Relaxed structures: Ti2SiN

One point defect at a time was put into Ti2SiN: N-on-Si antisite; Ti vacancy. The perfect cell has 32 atoms. Its lattice was held, and the atoms relaxed.

Ti2SiN (P63/mmc), relaxed in r2SCAN+D3(BJ)-ATM:
{"group": "P6_3/mmc", "cell": {"a": 2.96, "c": 12.761}, "sites": [["N", "2a", 0, 0, 0], ["Si", "2d", "1/3", "2/3", 0.75], ["Ti", "4f", "1/3", "2/3", 0.0933]]}

A neutral N-on-Si antisite in Ti2SiN (P63/mmc), 32-atom cell, relaxed in r2SCAN:
{"group": "P3m1", "cell": {"a": 5.943, "c": 12.791}, "sites": [["N", "1a", 0, 0, 0.1747], ["N", "1b", "1/3", "2/3", 0.0024], ["N", "1b", "1/3", "2/3", 0.4996], ["N", "3d", 0.3358, 0.1679, 0.0016], ["N", "3d", 0.3369, 0.1684, 0.501], ["Si", "1c", "2/3", "1/3", 0.7521], ["Si", "3d", 0.0213, 0.5107, 0.2539], ["Si", "3d", 0.1667, 0.3334, 0.7512], ["Ti", "1a", 0, 0, 0.5934], ["Ti", "1a", 0, 0, 0.908], ["Ti", "1c", "2/3", "1/3", 0.0947], ["Ti", "1c", "2/3", "1/3", 0.403], ["Ti", "3d", 0.001, 0.5005, 0.9092], ["Ti", "3d", 0.159, 0.3179, 0.096], ["Ti", "3d", 0.1649, 0.3297, 0.4113], ["Ti", "3d", 0.501, 0.0021, 0.5933]]}

A neutral N-on-Si antisite in Ti2SiN (P63/mmc), 32-atom cell, relaxed in PBEsol:
{"group": "P3m1", "cell": {"a": 5.9, "c": 12.755}, "sites": [["N", "1a", 0, 0, 0.1787], ["N", "1b", "1/3", "2/3", 0.0032], ["N", "1b", "1/3", "2/3", 0.499], ["N", "3d", 0.3352, 0.1676, 0.0018], ["N", "3d", 0.3362, 0.1681, 0.5004], ["Si", "1c", "2/3", "1/3", 0.7521], ["Si", "3d", 0.0147, 0.5074, 0.2535], ["Si", "3d", 0.1667, 0.3334, 0.7512], ["Ti", "1a", 0, 0, 0.5923], ["Ti", "1a", 0, 0, 0.9091], ["Ti", "1c", "2/3", "1/3", 0.0933], ["Ti", "1c", "2/3", "1/3", 0.4049], ["Ti", "3d", 0.0013, 0.5006, 0.9103], ["Ti", "3d", 0.1589, 0.3178, 0.0959], ["Ti", "3d", 0.1655, 0.331, 0.4109], ["Ti", "3d", 0.5008, 0.0017, 0.5923]]}

A neutral N-on-Si antisite in Ti2SiN (P63/mmc), 32-atom cell, relaxed in r2SCAN+D3(BJ)-ATM:
{"group": "P3m1", "cell": {"a": 5.92, "c": 12.761}, "sites": [["N", "1a", 0, 0, 0.1759], ["N", "1b", "1/3", "2/3", 0.0027], ["N", "1b", "1/3", "2/3", 0.4995], ["N", "3d", 0.3358, 0.1679, 0.0017], ["N", "3d", 0.3369, 0.1684, 0.5008], ["Si", "1c", "2/3", "1/3", 0.7521], ["Si", "3d", 0.0208, 0.5104, 0.2538], ["Si", "3d", 0.1667, 0.3333, 0.7512], ["Ti", "1a", 0, 0, 0.5935], ["Ti", "1a", 0, 0, 0.908], ["Ti", "1c", "2/3", "1/3", 0.095], ["Ti", "1c", "2/3", "1/3", 0.4028], ["Ti", "3d", 0.001, 0.5005, 0.9091], ["Ti", "3d", 0.1592, 0.3183, 0.0964], ["Ti", "3d", 0.1648, 0.3296, 0.4108], ["Ti", "3d", 0.501, 0.002, 0.5934]]}

A neutral Ti vacancy in Ti2SiN (P63/mmc), 32-atom cell, relaxed in r2SCAN:
{"group": "P3m1", "cell": {"a": 5.943, "c": 12.791}, "sites": [["N", "1b", "1/3", "2/3", 0.5036], ["N", "1b", "1/3", "2/3", 0.9996], ["N", "3d", 0.3358, 0.1679, 0], ["N", "3d", 0.3432, 0.1716, 0.4986], ["Si", "1a", 0, 0, 0.2519], ["Si", "1c", "2/3", "1/3", 0.7465], ["Si", "3d", 0.0106, 0.5053, 0.2516], ["Si", "3d", 0.1565, 0.313, 0.7474], ["Ti", "1a", 0, 0, 0.9087], ["Ti", "1c", "2/3", "1/3", 0.0957], ["Ti", "1c", "2/3", "1/3", 0.4016], ["Ti", "3d", 0.0006, 0.5003, 0.9074], ["Ti", "3d", 0.1639, 0.3277, 0.4132], ["Ti", "3d", 0.1665, 0.3329, 0.0921], ["Ti", "3d", 0.5032, 0.0064, 0.5897]]}

A neutral Ti vacancy in Ti2SiN (P63/mmc), 32-atom cell, relaxed in PBEsol:
{"group": "P3m1", "cell": {"a": 5.9, "c": 12.755}, "sites": [["N", "1b", "1/3", "2/3", 0.5031], ["N", "1b", "1/3", "2/3", 0.9997], ["N", "3d", 0.3356, 0.1678, 0], ["N", "3d", 0.3405, 0.1702, 0.4995], ["Si", "1a", 0, 0, 0.2518], ["Si", "1c", "2/3", "1/3", 0.7467], ["Si", "3d", 0.0083, 0.5041, 0.2516], ["Si", "3d", 0.1576, 0.3153, 0.7471], ["Ti", "1a", 0, 0, 0.9091], ["Ti", "1c", "2/3", "1/3", 0.0944], ["Ti", "1c", "2/3", "1/3", 0.4029], ["Ti", "3d", 0.0004, 0.5002, 0.9082], ["Ti", "3d", 0.1642, 0.3285, 0.4133], ["Ti", "3d", 0.1665, 0.333, 0.0914], ["Ti", "3d", 0.5031, 0.0062, 0.5889]]}

A neutral Ti vacancy in Ti2SiN (P63/mmc), 32-atom cell, relaxed in r2SCAN+D3(BJ)-ATM:
{"group": "P3m1", "cell": {"a": 5.92, "c": 12.761}, "sites": [["N", "1b", "1/3", "2/3", 0.5036], ["N", "1b", "1/3", "2/3", 0.9996], ["N", "3d", 0.3359, 0.1679, 0], ["N", "3d", 0.3426, 0.1713, 0.4988], ["Si", "1a", 0, 0, 0.2519], ["Si", "1c", "2/3", "1/3", 0.7465], ["Si", "3d", 0.0103, 0.5051, 0.2516], ["Si", "3d", 0.1562, 0.3124, 0.7472], ["Ti", "1a", 0, 0, 0.9086], ["Ti", "1c", "2/3", "1/3", 0.0958], ["Ti", "1c", "2/3", "1/3", 0.4017], ["Ti", "3d", 0.0007, 0.5003, 0.9071], ["Ti", "3d", 0.1639, 0.3279, 0.413], ["Ti", "3d", 0.1665, 0.333, 0.0923], ["Ti", "3d", 0.5031, 0.0063, 0.59]]}
